Relaxed structures from a DFT study of the intrinsic stacking fault on (111) in a random fcc Cu0.25Pd0.75 alloy

They can include metastable forms and reference structures, such as a clean host or a free molecule. Learned potentials proposed many of the starting structures, and made any amorphous part.

The alloy (18 Cu and 54 Pd atoms), relaxed in r2SCAN:
72
Lattice="8.1458 -4.703 0 0 9.406 0 -1.3576 0.7838 13.3345" pbc="T T T"
Cu 1.381 -0.791 1.079
Pd 4.084 -0.819 1.141
Pd 6.831 -0.803 1.12
Pd 0.001 1.535 1.094
Pd 2.703 1.524 1.101
Pd 5.468 1.594 1.146
Cu 1.355 3.911 1.114
Pd 4.026 3.939 1.101
Pd 6.807 3.946 1.102
Cu 5.406 6.273 1.115
Pd 0.055 6.32 1.167
Pd 2.705 6.3 1.152
Pd 6.724 -2.369 3.323
Pd 1.334 2.353 3.317
Pd 5.406 4.708 3.306
Pd 2.664 4.757 3.344
Cu 4.05 7.047 3.339
Pd 0.03 9.311 3.304
Pd 2.727 -0.108 3.373
Pd 5.428 0.019 3.377
Pd 4.077 2.331 3.374
Cu 6.804 2.361 3.36
Pd 0.008 4.779 3.371
Cu 1.394 7.049 3.365
Pd 4.03 5.53 5.519
Pd 0.085 7.749 5.525
Cu 2.718 7.823 5.539
Pd 5.325 -1.517 5.565
Pd 1.407 0.746 5.555
Cu 4.063 0.769 5.592
Pd 6.77 0.815 5.609
Pd 5.429 3.09 5.567
Pd -0.018 3.173 5.582
Pd 2.694 3.154 5.571
Cu 1.354 5.497 5.573
Pd 6.801 5.468 5.558
Cu 4.065 -0.754 7.744
Pd 2.687 6.292 7.71
Pd 5.436 -3.084 7.767
Pd 6.776 -0.701 7.809
Pd 2.792 1.547 7.764
Pd 0.05 1.576 7.825
Cu 5.419 1.56 7.761
Pd 4.081 3.944 7.798
Pd 6.816 3.858 7.781
Cu -0.001 6.25 7.761
Pd 1.392 8.589 7.766
Pd 1.349 3.969 7.869
Pd 6.821 2.294 9.95
Pd 6.827 -2.322 10.015
Pd 2.679 0.041 9.997
Pd 5.41 0.011 9.95
Cu 1.374 2.379 10.006
Pd 4.075 2.393 9.976
Cu 0.019 4.673 10.002
Cu 2.691 4.7 10.001
Pd 5.446 4.741 10.017
Pd 1.312 6.981 9.96
Pd 4.021 7.064 9.958
Pd 0.022 0.018 10.123
Pd 5.412 -1.618 12.232
Pd 4.048 0.792 12.219
Pd 6.821 0.785 12.217
Pd 0.017 3.078 12.194
Pd 2.695 3.113 12.164
Pd 5.512 3.162 12.216
Pd 1.318 5.487 12.192
Pd 4.063 5.489 12.218
Pd 2.634 7.862 12.226
Cu 6.842 -3.944 12.262
Cu 1.325 0.767 12.265
Cu 0.001 7.878 12.259

The alloy (18 Cu and 54 Pd atoms), relaxed in r2SCAN:
72
Lattice="8.1458 -4.703 0 0 9.406 0 0 -1.5677 13.3321" pbc="T T T"
Pd 0.058 7.864 1.047
Cu 6.787 -3.938 1.111
Cu 2.708 -1.575 1.1
Pd 5.391 -1.618 1.119
Pd 1.349 0.781 1.062
Pd 4.032 0.772 1.086
Pd 6.804 0.763 1.125
Pd 0.018 3.115 1.116
Cu 2.718 3.131 1.101
Pd 5.449 3.154 1.122
Pd 1.396 5.468 1.125
Pd 4.068 5.44 1.166
Pd 8.083 -4.682 3.308
Pd 6.774 -2.341 3.338
Pd 2.688 -0.025 3.313
Pd 1.378 2.449 3.347
Pd 4.045 2.425 3.32
Pd 6.788 2.351 3.34
Cu 0.016 4.705 3.344
Cu 5.41 4.711 3.338
Pd 1.358 6.998 3.316
Pd 4.071 -2.437 3.393
Pd 5.435 -0.019 3.373
Cu 2.74 4.687 3.351
Pd 5.381 3.188 5.526
Pd 1.441 5.401 5.519
Cu 4.069 5.474 5.543
Pd 6.677 -3.858 5.561
Pd 2.763 -1.598 5.574
Cu 5.424 -1.577 5.597
Pd 8.129 -1.537 5.592
Pd 6.786 0.739 5.57
Pd 1.346 0.831 5.579
Pd 4.05 0.811 5.573
Cu 2.712 3.147 5.572
Pd 0.012 7.838 5.578
Cu 5.418 -3.105 7.745
Pd 4.044 3.942 7.72
Pd 8.132 -3.048 7.799
Pd 1.406 -0.769 7.832
Pd 4.15 -0.805 7.766
Cu 6.776 -0.79 7.756
Pd 5.44 1.594 7.799
Cu 1.355 3.901 7.753
Pd 6.788 3.979 7.774
Pd 0.026 6.215 7.779
Pd 2.743 6.237 7.774
Pd 2.708 1.619 7.874
Pd 6.768 -2.34 9.941
Pd 0.028 4.651 9.938
Pd 4.032 -2.317 10.005
Pd 0.043 0.035 10.018
Cu 2.74 0.023 10.012
Pd 5.423 0.04 9.978
Cu 1.385 2.324 9.997
Cu 4.061 2.345 10.006
Pd 6.799 2.391 10.02
Pd 2.672 4.628 9.969
Pd 5.382 4.714 9.975
Pd 1.371 7.072 10.124
Pd 6.799 -3.971 12.239
Cu 2.685 -1.585 12.244
Pd 5.413 -1.576 12.202
Pd 1.403 0.732 12.187
Pd 4.057 0.771 12.19
Pd 6.856 0.8 12.202
Pd 0.047 3.127 12.172
Pd 2.717 3.11 12.188
Pd 5.446 3.143 12.229
Cu 1.364 5.501 12.234
Pd 3.963 5.519 12.246
Cu 0.02 7.837 12.238

The alloy (18 Cu and 54 Pd atoms), relaxed in r2SCAN:
72
Lattice="8.1458 -4.703 0 0 9.406 0 1.3576 0.7838 13.3354" pbc="T T T"
Pd 1.357 0.75 1.046
Pd 5.459 -1.621 1.13
Pd 8.202 -1.575 1.082
Pd 4.039 0.745 1.076
Pd 6.815 0.788 1.125
Cu 2.723 3.146 1.092
Pd 5.392 3.15 1.096
Pd 8.166 3.159 1.054
Cu 6.795 5.476 1.096
Pd 1.405 5.558 1.126
Cu 2.713 7.844 1.087
Pd 4.075 5.521 1.166
Pd 8.108 -3.135 3.285
Pd 4.074 -0.875 3.315
Pd 2.723 1.588 3.293
Cu 8.155 1.569 3.332
Pd 6.781 3.94 3.283
Pd 1.356 3.976 3.308
Cu 2.723 6.273 3.34
Pd 1.38 8.532 3.289
Pd 6.779 -0.781 3.386
Pd 5.479 1.573 3.355
Pd 4.057 4.004 3.359
Cu 5.407 6.278 3.354
Pd 1.336 0.758 5.548
Pd 8.095 3.082 5.539
Pd 1.342 5.511 5.547
Pd 6.699 5.529 5.51
Cu 5.425 -1.567 5.555
Pd 8.07 -1.516 5.599
Pd 4.116 0.727 5.556
Cu 6.783 0.769 5.575
Pd 5.399 3.145 5.582
Pd 2.697 3.156 5.588
Cu 4.053 5.498 5.555
Pd 2.776 7.756 5.562
Cu 8.139 1.558 7.742
Pd 5.393 6.288 7.728
Pd 8.142 -3.085 7.784
Pd 4.099 -0.823 7.791
Cu 6.779 -0.757 7.751
Pd 5.505 1.535 7.764
Pd 2.76 1.569 7.827
Pd 6.792 3.942 7.796
Pd 1.351 4.015 7.805
Cu 2.71 6.246 7.764
Pd 1.37 8.56 7.782
Pd 4.061 3.963 7.882
Pd 8.127 0.01 9.943
Pd 1.384 7 9.946
Pd 6.739 -2.34 9.984
Pd 5.392 0.033 10.007
Pd 1.404 2.382 10.013
Cu 4.096 2.367 10.006
Pd 6.78 2.389 9.97
Cu 2.745 4.674 10.006
Cu 5.414 4.695 10.011
Pd 8.152 4.739 10.02
Pd 4.029 6.978 9.986
Pd 2.726 0.013 10.123
Pd 8.169 -1.618 12.237
Cu 1.375 0.779 12.236
Cu 4.046 0.765 12.237
Pd 6.778 0.776 12.205
Pd 2.765 3.076 12.183
Pd 5.411 3.116 12.184
Pd 8.202 3.155 12.204
Pd 1.408 5.49 12.182
Pd 4.073 5.469 12.207
Pd 6.801 5.5 12.235
Cu 2.722 7.865 12.239
Pd 5.335 -1.527 12.258

The alloy (18 Cu and 54 Pd atoms), relaxed in r2SCAN:
72
Lattice="8.1458 -4.703 0 0 9.406 0 -1.3576 0.7838 13.3334" pbc="T T T"
Pd 1.351 0.751 1.037
Cu 2.717 -1.565 1.105
Pd 5.458 -1.621 1.145
Pd 4.036 0.737 1.088
Pd 6.815 0.793 1.121
Pd 0.063 3.129 1.086
Cu 2.718 3.136 1.093
Pd 5.396 3.143 1.096
Cu 6.791 5.472 1.099
Pd 1.405 5.557 1.137
Pd 0.018 7.862 1.054
Pd 4.074 5.514 1.171
Pd 6.804 -0.766 3.346
Pd -0.045 1.553 3.282
Pd 2.704 1.561 3.281
Pd 6.778 3.919 3.293
Pd 1.386 3.995 3.327
Pd 4.042 3.955 3.329
Cu 0.017 6.284 3.318
Cu 2.753 6.264 3.349
Cu 5.424 6.254 3.327
Pd 1.385 8.541 3.268
Pd 4.092 -0.895 3.358
Pd 5.451 1.54 3.356
Pd 6.73 -2.314 5.521
Pd 0.023 -0.004 5.534
Cu 2.738 4.72 5.542
Pd 5.387 4.752 5.517
Pd 1.419 6.99 5.486
Cu 4.08 7.036 5.529
Pd 2.793 -0.06 5.567
Cu 5.414 -0.019 5.58
Pd 4.093 2.336 5.563
Pd 6.797 2.297 5.588
Pd 1.392 2.391 5.551
Pd 0.021 4.721 5.563
Cu 4.074 -0.762 7.746
Pd 2.716 6.281 7.727
Pd 5.408 -3.053 7.75
Pd 6.752 -0.664 7.754
Pd 2.746 1.533 7.795
Pd 0.006 1.585 7.812
Cu 5.412 1.56 7.755
Pd 4.065 3.929 7.768
Pd 6.772 3.885 7.781
Cu -0.004 6.262 7.777
Pd 1.349 8.572 7.795
Pd 1.351 3.959 7.873
Pd 5.403 0.015 9.941
Pd 6.804 2.311 9.945
Pd 6.814 -2.308 10.003
Pd 2.659 0.029 10.023
Cu 1.361 2.371 10.005
Pd 4.048 2.396 9.978
Cu 0.014 4.679 9.993
Cu 2.687 4.696 10.014
Pd 5.414 4.75 10.012
Pd 1.306 6.977 10.001
Pd 4.01 7.07 9.988
Pd -0.004 0.024 10.131
Cu 6.791 -3.918 12.231
Pd 5.444 -1.612 12.236
Cu 1.324 0.765 12.242
Pd 4.056 0.779 12.212
Pd 6.832 0.791 12.177
Pd 0.038 3.078 12.173
Pd 2.686 3.114 12.188
Pd 5.482 3.162 12.199
Pd 1.349 5.466 12.215
Pd 4.076 5.502 12.234
Cu 0.001 7.867 12.24
Pd 2.613 7.879 12.275

The alloy (18 Cu and 54 Pd atoms), relaxed in r2SCAN:
72
Lattice="8.1458 -4.703 0 0 9.406 0 0 -1.5677 13.3303" pbc="T T T"
Pd 1.345 0.747 1.029
Cu 6.787 -3.939 1.102
Cu 2.715 -1.56 1.108
Pd 4.032 0.74 1.081
Pd 6.818 0.79 1.142
Pd 0.066 3.126 1.099
Cu 2.714 3.139 1.081
Pd 5.389 3.139 1.088
Pd 1.408 5.557 1.147
Pd 0.015 7.858 1.055
Pd 5.458 -1.619 1.16
Pd 4.074 5.517 1.167
Cu 5.408 -3.151 3.337
Pd 8.079 -3.152 3.287
Pd 1.371 -0.864 3.271
Pd 2.682 1.569 3.272
Pd 6.758 3.918 3.284
Pd 1.366 4.004 3.342
Pd 4.02 3.96 3.319
Cu 0.012 6.285 3.337
Cu 2.749 6.27 3.348
Pd 4.083 -0.888 3.361
Pd 6.792 -0.77 3.371
Pd 5.428 1.539 3.353
Cu 4.069 -2.36 5.527
Pd 6.677 -2.312 5.55
Pd 0.003 -0.027 5.53
Pd 2.756 -0.033 5.527
Pd 6.776 2.301 5.545
Pd 1.332 2.381 5.534
Pd 4.042 2.36 5.538
Cu 2.707 4.719 5.549
Pd 5.367 4.74 5.503
Pd 1.442 6.97 5.495
Cu 5.418 -0.019 5.589
Pd 8.132 0.031 5.596
Pd 6.767 -3.916 7.748
Cu 5.434 -1.552 7.739
Pd 4.032 5.535 7.705
Pd 2.744 -1.557 7.758
Pd 8.116 -1.518 7.784
Pd 1.379 0.8 7.809
Pd 4.134 0.758 7.767
Cu 6.786 0.757 7.755
Pd 5.418 3.109 7.79
Pd 2.693 3.175 7.793
Cu 1.366 5.496 7.76
Pd 0.02 7.736 7.761
Pd 5.436 0.028 9.943
Pd 4.071 -2.28 9.994
Pd 6.825 -2.342 9.979
Pd 0.026 0.013 10.001
Cu 2.73 0.041 9.979
Cu 1.403 2.338 9.995
Cu 4.028 2.328 9.989
Pd 6.77 2.363 10
Pd 0.047 4.733 9.958
Pd 2.704 4.698 10.003
Pd 5.381 4.7 10.014
Pd 1.387 7.099 10.089
Cu 2.693 -1.582 12.223
Pd 5.431 -1.575 12.222
Pd 1.403 0.727 12.165
Pd 4.053 0.759 12.167
Pd 6.846 0.798 12.203
Pd 0.062 3.148 12.197
Pd 2.719 3.126 12.203
Pd 5.44 3.143 12.233
Cu 1.371 5.532 12.245
Cu 0.012 7.825 12.219
Pd 6.814 -3.973 12.26
Pd 3.983 5.545 12.281

The alloy (18 Cu and 54 Pd atoms), relaxed in r2SCAN:
72
Lattice="8.1458 -4.703 0 0 9.406 0 1.3576 0.7838 13.3315" pbc="T T T"
Pd 1.349 0.766 1.01
Pd 8.159 3.171 1.04
Pd 8.22 -1.568 1.09
Pd 4.02 0.736 1.091
Pd 6.806 0.797 1.144
Cu 2.704 3.148 1.106
Pd 5.385 3.151 1.111
Cu 6.799 5.487 1.099
Cu 2.714 7.846 1.092
Pd 5.464 -1.618 1.158
Pd 4.072 5.521 1.182
Pd 1.397 5.568 1.159
Pd 8.088 -3.143 3.283
Pd 2.682 1.573 3.282
Cu 8.154 1.59 3.331
Pd 6.766 3.924 3.281
Pd 4.024 3.966 3.343
Cu 2.751 6.272 3.347
Cu 5.418 6.258 3.342
Pd 1.376 8.546 3.255
Pd 4.085 -0.891 3.355
Pd 6.794 -0.767 3.366
Pd 5.424 1.542 3.359
Pd 1.368 4.009 3.353
Pd 2.765 -0.043 5.522
Pd 6.781 2.298 5.541
Pd 5.393 4.737 5.513
Pd 8.159 4.684 5.518
Pd 1.444 6.966 5.483
Cu 4.081 7.033 5.522
Pd 6.688 -2.304 5.555
Cu 5.42 -0.023 5.581
Pd 8.129 0.034 5.596
Pd 1.342 2.394 5.554
Pd 4.047 2.359 5.56
Cu 2.716 4.714 5.564
Cu 5.427 -1.551 7.737
Cu 6.76 0.767 7.749
Pd 8.172 3.062 7.729
Cu 1.366 5.472 7.743
Pd 4.06 5.504 7.704
Pd 6.806 5.528 7.749
Pd 2.758 7.795 7.73
Pd 8.135 -1.483 7.796
Pd 4.143 0.74 7.754
Pd 1.407 0.792 7.775
Pd 5.435 3.135 7.783
Pd 2.706 3.183 7.852
Pd 6.765 -0.784 9.949
Pd 8.142 1.502 9.912
Pd 8.239 -3.099 10.015
Pd 4.043 -0.777 10.02
Cu 2.73 1.576 9.985
Pd 5.353 1.586 10.006
Cu 1.378 3.917 9.981
Cu 4.056 3.924 9.981
Pd 6.77 3.925 9.985
Pd 2.699 6.2 9.953
Pd 5.426 6.26 9.969
Pd 1.39 8.639 10.024
Pd 2.724 3.076 12.095
Pd 8.176 -1.572 12.229
Cu 4.005 0.749 12.199
Cu 1.404 0.773 12.187
Pd 6.745 0.791 12.212
Pd 5.389 3.135 12.229
Pd 8.179 3.157 12.203
Pd 1.369 5.512 12.199
Pd 4.064 5.49 12.239
Cu 2.721 7.868 12.229
Pd 5.356 -1.525 12.271
Pd 6.842 5.523 12.252

The alloy (18 Cu and 54 Pd atoms), relaxed in r2SCAN:
72
Lattice="8.1465 -4.7034 0 0 9.4068 0 -1.3578 0.7839 13.3354" pbc="T T T"
Cu 5.418 -3.115 1.099
Cu 1.374 -0.763 1.148
Pd 4.017 -0.762 1.132
Pd 0.006 1.539 1.146
Cu 2.698 1.545 1.123
Pd 5.404 1.563 1.122
Pd 1.394 3.918 1.103
Pd 4.073 3.967 1.062
Pd 6.767 3.956 1.101
Pd 2.738 6.309 1.087
Pd 6.775 -0.827 1.154
Pd 0.033 6.331 1.168
Cu 6.795 -2.363 3.327
Pd 4.08 -2.316 3.325
Cu 2.722 -0.011 3.326
Pd 1.35 2.318 3.325
Pd 4.034 2.334 3.314
Pd 5.446 4.76 3.302
Pd 0.093 9.335 3.341
Pd 5.454 0.003 3.385
Pd 6.831 2.362 3.41
Pd 0.013 4.74 3.396
Pd 2.679 4.761 3.371
Cu 1.388 7.076 3.353
Pd 6.811 -3.926 5.522
Pd -0.018 3.178 5.537
Pd 2.63 7.812 5.55
Pd 5.426 -1.551 5.562
Pd 1.37 0.74 5.582
Pd 4.064 0.757 5.587
Cu 6.82 0.814 5.576
Pd 2.691 3.133 5.583
Pd 5.469 3.11 5.569
Cu 1.322 5.522 5.564
Pd 4.034 5.488 5.585
Cu 0.017 7.814 5.557
Pd 6.785 -0.754 7.75
Pd 0.024 6.326 7.712
Pd 5.412 -3.097 7.811
Cu 1.378 -0.783 7.756
Cu 4.041 -0.785 7.764
Cu 2.726 1.519 7.771
Pd 5.419 1.538 7.784
Pd 0.06 1.557 7.77
Pd 4.053 3.897 7.819
Pd 6.825 3.908 7.779
Pd 1.389 3.952 7.794
Pd 2.728 6.329 7.837
Pd 2.726 -0.073 9.901
Pd 6.794 -2.359 10.006
Pd 5.412 -0.054 9.969
Pd 1.403 2.35 9.98
Pd 4.073 2.329 9.985
Cu 6.782 2.342 9.981
Pd 0.039 4.745 10.006
Cu 2.726 4.733 10.04
Pd 5.355 4.73 10.038
Pd 1.408 7.02 10.046
Cu 4.053 7.031 10.038
Pd -0.002 9.348 9.975
Pd 5.337 -1.64 12.234
Pd 4.033 0.737 12.209
Pd 1.349 0.755 12.248
Pd 6.798 0.787 12.201
Pd 5.413 3.139 12.21
Pd 0.014 3.152 12.247
Pd 2.701 3.216 12.204
Cu 1.399 5.512 12.208
Cu 4.004 5.524 12.201
Pd 6.775 5.468 12.248
Pd 0.027 7.805 12.22
Cu 2.717 7.792 12.225

The alloy (18 Cu and 54 Pd atoms), relaxed in r2SCAN:
72
Lattice="8.1465 -4.7034 0 0 9.4068 0 0 -1.5678 13.3292" pbc="T T T"
Pd 4.058 5.519 1.043
Cu 6.768 -3.924 1.122
Cu 2.727 -1.567 1.107
Pd 5.324 -1.566 1.115
Pd 8.088 -1.603 1.107
Pd 1.365 0.777 1.146
Cu 4.064 0.798 1.107
Pd 6.759 0.791 1.108
Pd 2.722 3.139 1.117
Pd 5.451 3.173 1.073
Pd 1.382 5.48 1.112
Pd 0.037 7.868 1.15
Cu 8.144 -4.691 3.329
Cu 4.072 -2.378 3.333
Pd 6.799 -2.371 3.331
Pd 2.722 -0.048 3.287
Pd 5.412 -0.017 3.336
Pd 4.045 2.373 3.344
Pd 5.404 4.746 3.304
Pd 1.447 7.022 3.341
Pd 1.364 2.386 3.392
Pd 6.8 2.391 3.351
Pd 0.058 4.708 3.395
Cu 2.733 4.712 3.357
Pd 6.781 -3.909 5.548
Pd 1.351 0.819 5.53
Pd 0.029 7.837 5.542
Pd 2.737 -1.612 5.594
Pd 5.427 -1.606 5.588
Pd 4.055 0.774 5.585
Pd 6.841 0.751 5.579
Pd 5.385 3.135 5.592
Cu 0.025 3.153 5.565
Cu 2.682 3.162 5.556
Cu 1.377 5.465 5.555
Pd 3.984 5.457 5.556
Pd 8.14 -3.109 7.739
Pd 1.381 3.97 7.7
Cu 5.398 -3.136 7.765
Pd 1.421 -0.793 7.78
Cu 4.092 -0.831 7.779
Pd 6.78 -0.811 7.782
Pd 5.416 1.55 7.818
Pd 2.75 1.597 7.788
Pd 4.083 3.978 7.836
Pd 6.77 3.961 7.816
Pd 0.045 6.262 7.789
Cu 2.735 6.276 7.772
Pd 4.084 -2.418 9.919
Pd 6.77 -2.396 9.963
Pd 0 0.001 10.014
Pd 2.766 0.005 9.985
Pd 5.441 -0.011 9.989
Pd 1.399 2.392 9.993
Cu 4.087 2.385 10.035
Pd 6.715 2.391 10.043
Cu 0.005 4.697 9.978
Pd 2.756 4.669 10.039
Cu 5.405 4.684 10.03
Pd 1.35 7.008 10.001
Pd 6.67 -3.983 12.221
Pd 5.391 -1.587 12.218
Pd 1.365 0.814 12.219
Pd 6.81 0.795 12.189
Pd 4.082 0.867 12.198
Pd 0.019 3.143 12.175
Cu 2.759 3.146 12.2
Cu 5.366 3.169 12.19
Pd 1.42 5.457 12.232
Cu 4.061 5.454 12.194
Pd 2.738 -1.603 12.261
Pd 8.092 3.152 12.271

The alloy (18 Cu and 54 Pd atoms), relaxed in r2SCAN:
72
Lattice="8.1465 -4.7034 0 0 9.4068 0 1.3578 0.7839 13.3366" pbc="T T T"
Pd 4.085 5.528 0.995
Pd 8.086 -1.621 1.139
Pd 5.305 -1.521 1.11
Pd 1.353 0.767 1.141
Cu 4.049 0.789 1.114
Pd 6.773 0.781 1.09
Pd 2.734 3.139 1.071
Pd 8.191 3.134 1.098
Pd 5.456 3.186 1.064
Pd 1.421 5.5 1.112
Cu 6.762 5.503 1.118
Cu 2.731 7.843 1.127
Cu 8.139 -3.148 3.327
Cu 4.057 -0.792 3.329
Pd 5.4 1.54 3.301
Pd 2.711 1.557 3.311
Pd 1.352 3.922 3.342
Pd 4.064 3.977 3.317
Pd 6.849 3.96 3.297
Cu 2.747 6.283 3.349
Pd 5.389 6.294 3.308
Pd 1.469 8.56 3.327
Pd 6.736 -0.818 3.354
Pd 8.178 1.544 3.359
Pd 1.34 0.781 5.53
Cu 1.41 5.515 5.525
Cu 4.023 5.506 5.527
Cu 2.714 7.799 5.517
Pd 5.314 -1.596 5.601
Pd 8.112 -1.553 5.566
Pd 4.046 0.733 5.582
Pd 6.785 0.756 5.621
Pd 5.426 3.129 5.569
Pd 8.214 3.099 5.566
Pd 2.717 3.196 5.557
Pd 6.729 5.488 5.551
Pd 2.749 6.322 7.686
Pd 8.124 -3.091 7.816
Cu 4.09 -0.774 7.789
Cu 6.75 -0.785 7.791
Cu 5.438 1.519 7.782
Pd 8.146 1.543 7.786
Pd 2.77 1.561 7.79
Pd 4.118 3.945 7.794
Pd 6.783 3.903 7.807
Pd 1.349 3.952 7.751
Pd 5.449 6.32 7.845
Pd 1.408 8.614 7.786
Pd 5.444 -0.062 9.937
Cu 6.769 -2.368 10.039
Pd 2.712 -0.047 10.004
Pd 8.132 -0.038 9.974
Pd 6.801 2.345 9.981
Pd 1.358 2.357 10.023
Pd 4.125 2.357 9.992
Pd 2.761 4.744 9.995
Cu 5.451 4.734 10.035
Pd 8.081 4.74 10.035
Cu 1.37 7.047 9.977
Pd 4.12 7.02 10.039
Cu 5.425 -1.592 12.196
Pd 8.033 -1.622 12.241
Pd 6.755 0.775 12.222
Pd 8.172 3.145 12.186
Pd 2.718 3.157 12.233
Pd 5.452 3.209 12.195
Pd 1.39 5.491 12.189
Cu 4.123 5.492 12.194
Cu 6.735 5.518 12.178
Pd 2.786 7.804 12.227
Pd 4.097 0.748 12.276
Pd 1.303 0.802 12.271

The alloy (18 Cu and 54 Pd atoms), relaxed in r2SCAN:
72
Lattice="8.1465 -4.7034 0 0 9.4068 0 -1.3578 0.7839 13.3266" pbc="T T T"
Pd 4.082 5.529 0.995
Cu 6.771 -3.908 1.102
Cu 2.733 -1.566 1.135
Pd 5.32 -1.514 1.098
Cu 4.049 0.788 1.112
Pd 6.776 0.784 1.1
Pd 2.732 3.12 1.093
Pd 5.451 3.189 1.062
Pd 1.411 5.485 1.144
Pd 0.043 7.834 1.122
Pd 1.359 0.75 1.155
Pd -0.049 3.068 1.151
Pd 5.433 -3.102 3.255
Cu 4.072 -0.788 3.297
Pd 6.799 -0.788 3.348
Cu 0.014 1.529 3.323
Pd 2.711 1.509 3.332
Pd 5.391 1.551 3.283
Pd 4.035 3.975 3.316
Pd 6.821 3.967 3.289
Cu 2.744 6.272 3.307
Pd 1.364 3.922 3.386
Pd 0.049 6.26 3.393
Pd 1.47 8.532 3.357
Pd 6.827 -2.367 5.513
Pd 5.421 -0.021 5.534
Pd 6.808 2.306 5.55
Pd 5.402 4.71 5.535
Cu 2.666 4.758 5.539
Pd 4.005 7.033 5.469
Pd 1.354 2.374 5.554
Pd 4.023 2.385 5.558
Cu 0.038 4.722 5.568
Cu 1.369 7 5.563
Pd 0.038 9.341 5.551
Pd 2.712 -0.041 5.653
Pd 6.803 -0.768 7.742
Pd 1.381 3.95 7.75
Pd 5.4 -3.063 7.789
Cu 1.368 -0.778 7.79
Cu 4.065 -0.772 7.78
Pd 0.058 1.525 7.78
Cu 2.715 1.534 7.78
Pd 5.379 1.549 7.782
Pd 4.016 3.946 7.777
Pd 6.772 3.917 7.817
Pd 0.014 6.328 7.768
Pd 2.715 6.369 7.77
Pd 2.732 -0.056 9.926
Pd 6.786 -2.353 10.015
Pd 5.425 -0.029 9.974
Cu 6.79 2.343 10
Pd 1.399 2.358 9.98
Pd 4.076 2.365 9.971
Pd 0.05 4.738 10.011
Cu 2.719 4.746 10.01
Pd 5.342 4.755 10.034
Pd 1.42 7.017 10.048
Cu 4.05 7.047 10.014
Pd -0.008 9.348 10.013
Pd 5.319 -1.621 12.224
Pd 4.039 0.783 12.207
Pd 6.819 0.784 12.203
Pd 5.455 3.148 12.182
Pd 0.002 3.151 12.233
Pd 2.731 3.215 12.183
Cu 1.402 5.489 12.201
Cu 4.012 5.525 12.165
Pd 0.074 7.798 12.245
Cu 2.713 7.822 12.191
Pd 1.382 0.745 12.27
Pd 6.735 5.5 12.267

The alloy (18 Cu and 54 Pd atoms), relaxed in r2SCAN:
72
Lattice="8.1465 -4.7034 0 0 9.4068 0 0 -1.5678 13.3311" pbc="T T T"
Pd 4.085 5.528 1.001
Cu 6.764 -3.904 1.102
Cu 2.733 -1.562 1.134
Pd 5.317 -1.512 1.119
Pd 1.348 0.762 1.144
Cu 4.044 0.79 1.12
Pd 6.775 0.789 1.11
Pd 2.726 3.127 1.082
Pd 5.446 3.184 1.053
Pd 1.415 5.497 1.136
Pd 0.038 7.839 1.105
Pd 8.092 -1.625 1.15
Cu 8.139 -3.154 3.318
Pd 5.424 -3.101 3.278
Pd 1.456 -0.865 3.33
Cu 4.071 -0.788 3.32
Pd 2.697 1.527 3.318
Pd 5.389 1.546 3.296
Pd 4.031 3.97 3.315
Pd 6.808 3.962 3.279
Cu 2.745 6.28 3.312
Pd 6.796 -0.785 3.368
Pd 1.36 3.938 3.373
Pd 0.048 6.265 3.386
Pd 3.986 -2.384 5.51
Pd 6.774 -2.338 5.548
Pd 0.019 -0.009 5.496
Pd 6.83 2.319 5.543
Pd 1.332 2.397 5.53
Cu 2.682 4.722 5.525
Pd 5.39 4.691 5.532
Cu 1.379 7.011 5.539
Pd 2.726 -0.048 5.576
Pd 5.42 -0.026 5.578
Pd 4.053 2.348 5.558
Cu 0.028 4.72 5.559
Pd 1.395 5.493 7.694
Pd 0.071 7.827 7.734
Pd 6.761 -3.911 7.782
Cu 2.757 -1.564 7.758
Cu 5.374 -1.553 7.751
Pd 8.124 -1.548 7.774
Cu 4.08 0.748 7.769
Pd 1.391 0.772 7.755
Pd 6.793 0.753 7.769
Pd 2.75 3.112 7.784
Pd 5.423 3.097 7.827
Pd 4.075 5.518 7.764
Pd 2.749 0.011 9.942
Pd 5.439 0.021 9.931
Pd 8.113 -4.683 10.01
Pd 4.088 -2.378 9.983
Pd 6.774 -2.326 9.982
Pd 1.395 2.383 10.023
Cu 4.083 2.361 10.015
Pd 6.741 2.392 10.029
Cu 0.031 4.721 9.986
Cu 5.407 4.688 10.029
Pd 1.353 7.025 9.981
Pd 2.794 4.653 10.051
Pd 6.668 -3.964 12.237
Pd 5.391 -1.556 12.235
Pd 1.354 0.8 12.231
Pd 6.807 0.793 12.177
Pd 4.081 0.854 12.178
Pd 0.028 3.148 12.214
Cu 2.762 3.139 12.208
Cu 5.374 3.167 12.167
Pd 1.437 5.457 12.233
Cu 4.068 5.471 12.21
Pd 2.733 -1.599 12.281
Pd 8.093 3.154 12.263
